Relaxed surfaces of Co3Mn (P63/mmc)

Miller indices refer to the conventional cell with roughly a = 5.0 Å, c = 4.1 Å. A slab's termination, or an adsorbate's site, needn't be the most stable one. Unless it was free, the lattice is the bulk crystal's, which may come from another functional.

A (0001) slab (18 Co and 6 Mn atoms, net moment 54.8 μB), relaxed in r2SCAN:
24
Lattice="4.9762 0 0 -2.4881 4.3095 0 0 0 25.0342" pbc="T T F"
Mn 0 2.873 6.572
Co 1.209 0.698 7.292
Co 3.767 0.698 7.292
Co 2.488 2.913 7.292
Co 0 1.455 9.244
Co -1.228 3.582 9.244
Co 1.228 3.582 9.244
Mn 2.488 1.437 9.398
Mn 0 2.873 11.363
Co 1.24 0.716 11.482
Co 3.736 0.716 11.482
Co 2.488 2.877 11.482
Co 0 1.432 13.552
Co -1.248 3.593 13.552
Co 1.248 3.593 13.552
Mn 2.488 1.437 13.671
Mn 0 2.873 15.636
Co 1.26 0.728 15.791
Co 3.716 0.728 15.791
Co 2.488 2.854 15.791
Co 0 1.396 17.742
Co -1.279 3.611 17.742
Co 1.279 3.611 17.742
Mn 2.488 1.437 18.462
